Relaxed structures: Pbcn CaNb2O6(110) on I-42m Ag2ZnSnS4(001)

1 cell of CaNb2O6(110) on 3 of Ag2ZnSnS4(001), with [001] along [100]; the film is strained by +4.7% and +1.9% in the plane and −2.5% along its normal. The learned potential PET-MAD placed the film on the substrate, for up to three pairs of terminations. DFT then relaxed up to 6 Å on each side of the interface, with the rest of the substrate held and the rest of the film rigid, and the same atoms of each slab alone.

The interface (24 Ag, 16 Ca, 32 Nb, 96 O, 48 S, 12 Sn and 12 Zn atoms), relaxed in r2SCAN+rVV10:
240
Lattice="5.4507 0 0 0 16.352 0 0 0 57.6" pbc="T T F"
Ag 2.716 0.005 6.692
Ag 2.716 5.455 6.692
Ag 2.716 10.906 6.692
S 1.13 1.625 7.104
S 4.308 3.839 7.099
S 1.13 7.076 7.104
S 4.308 9.29 7.099
S 1.13 12.526 7.104
S 4.308 14.74 7.099
Sn 5.448 0.004 8.549
Zn 2.724 2.728 8.49
Sn 5.448 5.455 8.549
Zn 2.724 8.178 8.49
Sn 5.448 10.905 8.549
Zn 2.724 13.629 8.49
S 4.025 1.396 9.939
S 1.421 4.066 9.938
S 4.025 6.847 9.939
S 1.421 9.516 9.938
S 4.025 12.297 9.939
S 1.421 14.967 9.938
Ag 2.725 0 11.58
Ag 0 2.725 11.58
Ag 2.725 5.451 11.58
Ag 0 8.176 11.58
Ag 2.725 10.901 11.58
Ag 0 13.627 11.58
S 1.328 1.328 13.219
S 4.122 4.122 13.219
S 1.328 6.779 13.219
S 4.122 9.573 13.219
S 1.328 12.23 13.219
S 4.122 15.024 13.219
Zn 0 0 14.618
Sn 2.725 2.725 14.618
Zn 0 5.451 14.618
Sn 2.725 8.176 14.618
Zn 0 10.901 14.618
Sn 2.725 13.627 14.618
S 4.122 1.328 16.017
S 1.328 4.122 16.017
S 4.122 6.779 16.017
S 1.328 9.573 16.017
S 4.122 12.23 16.017
S 1.328 15.024 16.017
Ag 2.725 0 17.656
Ag 0 2.725 17.656
Ag 2.725 5.451 17.656
Ag 0 8.176 17.656
Ag 2.725 10.901 17.656
Ag 0 13.627 17.656
S 1.397 1.397 19.295
S 4.054 4.054 19.295
S 1.397 6.848 19.295
S 4.054 9.504 19.295
S 1.397 12.298 19.295
S 4.054 14.955 19.295
Sn 0 0 20.694
Zn 2.725 2.725 20.694
Sn 0 5.451 20.694
Zn 2.725 8.176 20.694
Sn 0 10.901 20.694
Zn 2.725 13.627 20.694
S 4.054 1.397 22.092
S 1.397 4.054 22.092
S 4.054 6.848 22.092
S 1.397 9.504 22.092
S 4.054 12.298 22.092
S 1.397 14.955 22.092
Ag 2.725 0 23.732
Ag 0 2.725 23.732
Ag 2.725 5.451 23.732
Ag 0 8.176 23.732
Ag 2.725 10.901 23.732
Ag 0 13.627 23.732
S 4.112 9.534 25.343
S 1.286 12.266 25.347
S 1.438 1.411 25.407
S 4.175 4.153 25.37
S 1.248 6.701 25.404
S 4.163 15.057 25.376
Zn 0.105 0.001 26.734
Sn 2.699 8.123 26.718
Sn 2.707 13.655 26.725
Sn 2.846 2.813 26.845
Zn 5.391 10.919 26.751
Zn 5.412 5.408 26.92
S 1.474 9.733 28.039
S 3.843 12.082 28.133
S 4.234 1.275 28.244
S 3.794 6.564 28.237
S 1.583 15.242 28.219
S 1.326 4.031 28.283
Ag 0.132 7.978 28.959
Ag 5.236 13.889 28.973
Ag 1.241 1.461 29.114
O 3.869 3.835 30.118
O 0.697 11.891 30.163
O 2.725 1.182 30.802
Nb 4.31 2.34 30.919
O 0.48 6.42 30.931
O 3.993 14.531 30.936
O 1.51 9.216 30.994
Ca 2.063 4.736 31.206
Nb 0.136 10.516 31.153
Ca 2.39 12.894 31.319
O 0.607 2.9 31.682
O 3.779 11.062 31.736
O 0.036 0.45 32.027
O 4.386 8.634 32.102
Nb 5.299 6.917 32.509
Nb 4.585 15.149 32.496
Nb 1.794 1.38 32.616
O 3.354 2.767 32.569
O 3.678 5.866 32.642
O 0.747 14.058 32.649
Nb 2.651 9.488 32.653
O 1.084 11.023 32.691
O 2.797 16.144 33.143
O 1.644 7.923 33.23
O 0.975 5.469 33.436
O 3.427 13.665 33.451
Ca 4.964 3.597 34.066
Ca 4.846 11.799 34.128
O 1.328 2.086 34.227
O 3.07 10.212 34.27
Nb 2.535 6.196 34.41
Nb 1.862 14.372 34.398
O 4.312 7.306 34.625
O 0.073 15.503 34.609
O 3.051 4.645 35.133
O 1.333 12.841 35.147
O 4.081 1.665 35.28
O 0.301 9.842 35.285
O 1.556 7.111 35.809
O 2.821 15.291 35.809
Nb 4.618 0.136 36.013
Nb 5.212 8.31 36.012
O 0.304 4.191 36.184
O 4.075 12.371 36.182
Ca 2.169 2.667 36.39
Ca 2.211 10.84 36.391
O 0.719 0.784 36.954
O 3.66 8.959 36.955
O 4.24 6.477 37.329
O 0.135 14.656 37.335
O 3.454 0.498 37.69
O 0.925 8.671 37.692
Nb 5.189 4.848 37.752
Nb 4.642 13.021 37.752
Nb 2.462 7.487 37.916
Nb 1.919 15.663 37.916
O 3.654 3.659 37.979
O 0.729 11.836 37.977
O 1.517 5.856 38.337
O 2.861 14.031 38.339
O 0.938 3.376 38.713
O 3.442 11.554 38.711
Ca 4.939 1.496 39.271
Ca 4.891 9.671 39.273
O 3.031 8.144 39.483
O 1.349 16.321 39.483
Nb 2.489 4.022 39.656
Nb 1.888 12.199 39.658
O 4.283 5.224 39.858
O 0.096 13.395 39.86
O 3.031 2.501 40.414
O 1.349 10.675 40.414
O 0.304 7.743 40.485
O 4.075 15.918 40.479
O 1.556 5.02 41.035
O 2.821 13.2 41.034
Nb 5.212 6.218 41.237
Nb 4.618 14.397 41.238
O 0.304 2.1 41.41
O 4.075 10.28 41.407
Ca 2.169 0.576 41.615
Ca 2.211 8.749 41.616
O 3.66 6.868 42.18
O 0.719 15.046 42.179
O 4.24 4.386 42.554
O 0.135 12.565 42.56
O 0.925 6.58 42.917
O 3.454 14.759 42.916
Nb 5.189 2.757 42.977
Nb 4.642 10.93 42.977
Nb 2.462 5.396 43.141
Nb 1.919 13.572 43.142
O 3.654 1.568 43.204
O 0.729 9.745 43.203
O 1.517 3.765 43.563
O 2.861 11.941 43.564
O 0.938 1.285 43.938
O 3.442 9.463 43.936
Ca 4.891 7.579 44.498
Ca 4.939 15.757 44.496
O 3.031 6.053 44.708
O 1.349 14.23 44.708
Nb 2.489 1.931 44.881
Nb 1.888 10.108 44.884
O 4.283 3.133 45.083
O 0.096 11.303 45.085
O 3.026 0.393 45.606
O 1.355 8.567 45.605
O 0.324 5.593 45.736
O 4.056 13.768 45.733
O 1.593 2.925 46.266
O 2.789 11.099 46.266
Nb 5.261 4.049 46.478
Nb 4.57 12.226 46.479
O 0.332 0.012 46.721
O 4.05 8.188 46.719
Ca 2.246 6.615 46.756
Ca 2.133 14.793 46.755
O 3.714 4.778 47.441
O 0.667 12.954 47.443
O 4.336 2.304 47.726
O 0.046 10.48 47.73
O 0.959 4.377 48.227
O 3.422 12.552 48.226
Nb 5.342 0.738 48.326
O 0.628 7.378 48.277
Nb 4.489 8.913 48.325
O 3.751 15.558 48.275
Nb 2.584 3.312 48.423
Nb 1.797 11.488 48.427
O 1.603 1.637 48.853
O 2.781 9.813 48.855
O 3.429 7.393 49.327
O 0.949 15.57 49.332
Ca 4.834 5.524 49.564
Ca 4.996 13.702 49.565
Nb 1.564 7.894 49.829
Nb 2.816 16.072 49.825
O 3.19 3.939 49.945
O 1.189 12.115 49.949
O 4.158 1.014 50.035
O 0.223 9.188 50.036
O 1.023 6.554 50.862
O 3.359 14.735 50.864

The strained slab of Pbcn CaNb2O6(110) alone (16 Ca, 32 Nb and 96 O atoms), relaxed in r2SCAN+rVV10:
144
Lattice="5.4507 0 0 0 16.352 0 0 0 34.56" pbc="T T F"
O 3.748 3.679 6.866
O 0.632 11.856 6.869
O 2.933 1.058 7.709
O 1.449 9.235 7.708
O 0.474 6.325 7.782
O 3.908 14.501 7.783
Nb 4.288 2.35 7.904
Nb 0.093 10.525 7.906
Ca 2.114 4.718 8.173
Ca 2.267 12.895 8.175
O 0.691 2.87 8.425
O 3.691 11.046 8.428
O 0.044 0.451 8.881
O 4.338 8.627 8.88
Nb 5.318 6.948 9.303
Nb 4.514 15.124 9.304
Nb 1.764 1.345 9.4
O 3.343 2.88 9.443
Nb 2.619 9.521 9.402
O 1.039 11.054 9.446
O 3.692 5.878 9.502
O 0.689 14.053 9.503
O 1.621 7.944 10.007
O 2.76 16.12 10.007
O 0.991 5.479 10.286
O 3.39 13.655 10.286
O 1.329 2.065 11.014
Ca 4.98 3.641 10.957
O 3.054 10.239 11.015
Ca 4.853 11.819 10.957
Nb 2.544 6.217 11.247
Nb 1.837 14.394 11.249
O 4.312 7.337 11.463
O 0.069 15.512 11.465
O 3.056 4.672 11.989
O 1.327 12.849 11.991
O 4.084 1.69 12.114
O 0.299 9.864 12.115
O 1.558 7.129 12.644
O 2.822 15.31 12.643
Nb 4.62 0.155 12.847
Nb 5.213 8.328 12.846
O 0.305 4.21 13.018
O 4.077 12.389 13.016
Ca 2.171 2.685 13.224
Ca 2.213 10.859 13.225
O 0.721 0.803 13.788
O 3.662 8.977 13.789
O 4.241 6.495 14.163
O 0.136 14.675 14.169
O 3.456 0.517 14.524
O 0.926 8.69 14.526
Nb 5.19 4.866 14.586
Nb 4.644 13.04 14.586
Nb 2.463 7.505 14.75
O 3.656 3.678 14.813
O 0.731 11.854 14.811
Nb 1.92 15.681 14.751
O 1.519 5.874 15.171
O 2.863 14.05 15.173
O 0.939 3.394 15.547
O 3.444 11.572 15.545
Ca 4.941 1.514 16.105
Ca 4.893 9.689 16.107
O 3.033 8.163 16.317
O 1.351 16.34 16.317
Nb 2.491 4.04 16.49
Nb 1.889 12.217 16.492
O 4.285 5.242 16.692
O 0.097 13.413 16.694
O 3.033 2.519 17.249
O 1.351 10.694 17.248
O 0.305 7.762 17.32
O 4.076 15.937 17.313
O 1.558 5.038 17.869
O 2.822 13.219 17.868
Nb 5.213 6.237 18.071
Nb 4.62 14.416 18.072
O 0.305 2.119 18.244
O 4.077 10.298 18.241
Ca 2.171 0.594 18.449
Ca 2.213 8.768 18.45
O 3.662 6.886 19.014
O 0.721 15.064 19.014
O 4.241 4.404 19.388
O 0.136 12.584 19.395
O 3.456 14.778 19.75
Nb 5.19 2.775 19.811
O 0.926 6.599 19.751
Nb 4.644 10.949 19.811
O 3.656 1.587 20.038
Nb 2.463 5.415 19.975
O 0.731 9.764 20.037
Nb 1.92 13.59 19.976
O 1.519 3.783 20.397
O 2.863 11.959 20.398
O 0.939 1.304 20.772
O 3.444 9.482 20.771
Ca 4.893 7.598 21.332
Ca 4.941 15.775 21.331
O 3.033 6.072 21.542
O 1.351 14.249 21.542
Nb 2.491 1.949 21.715
Nb 1.889 10.127 21.718
O 4.285 3.151 21.917
O 0.097 11.322 21.919
O 3.027 0.411 22.44
O 1.357 8.586 22.439
O 0.326 5.611 22.57
O 4.058 13.786 22.567
O 1.595 2.943 23.101
O 2.79 11.118 23.1
Nb 5.262 4.067 23.312
Nb 4.571 12.245 23.313
O 0.333 0.03 23.555
Ca 2.248 6.634 23.59
O 4.051 8.207 23.553
Ca 2.134 14.812 23.589
O 3.715 4.797 24.275
O 0.668 12.972 24.277
O 4.337 2.323 24.56
O 0.047 10.498 24.564
O 0.961 4.396 25.061
O 0.629 7.397 25.111
O 3.423 12.571 25.06
O 3.753 15.576 25.109
Nb 5.343 0.757 25.16
Nb 4.491 8.931 25.159
Nb 2.586 3.331 25.257
Nb 1.798 11.507 25.261
O 1.604 1.655 25.687
O 2.783 9.832 25.689
O 3.43 7.412 26.162
O 0.95 15.589 26.166
Ca 4.835 5.543 26.398
Ca 4.997 13.721 26.4
Nb 1.566 7.912 26.663
Nb 2.817 16.091 26.659
O 3.191 3.958 26.779
O 1.19 12.133 26.783
O 4.159 1.033 26.87
O 0.224 9.207 26.87
O 1.024 6.573 27.696
O 3.36 14.754 27.698
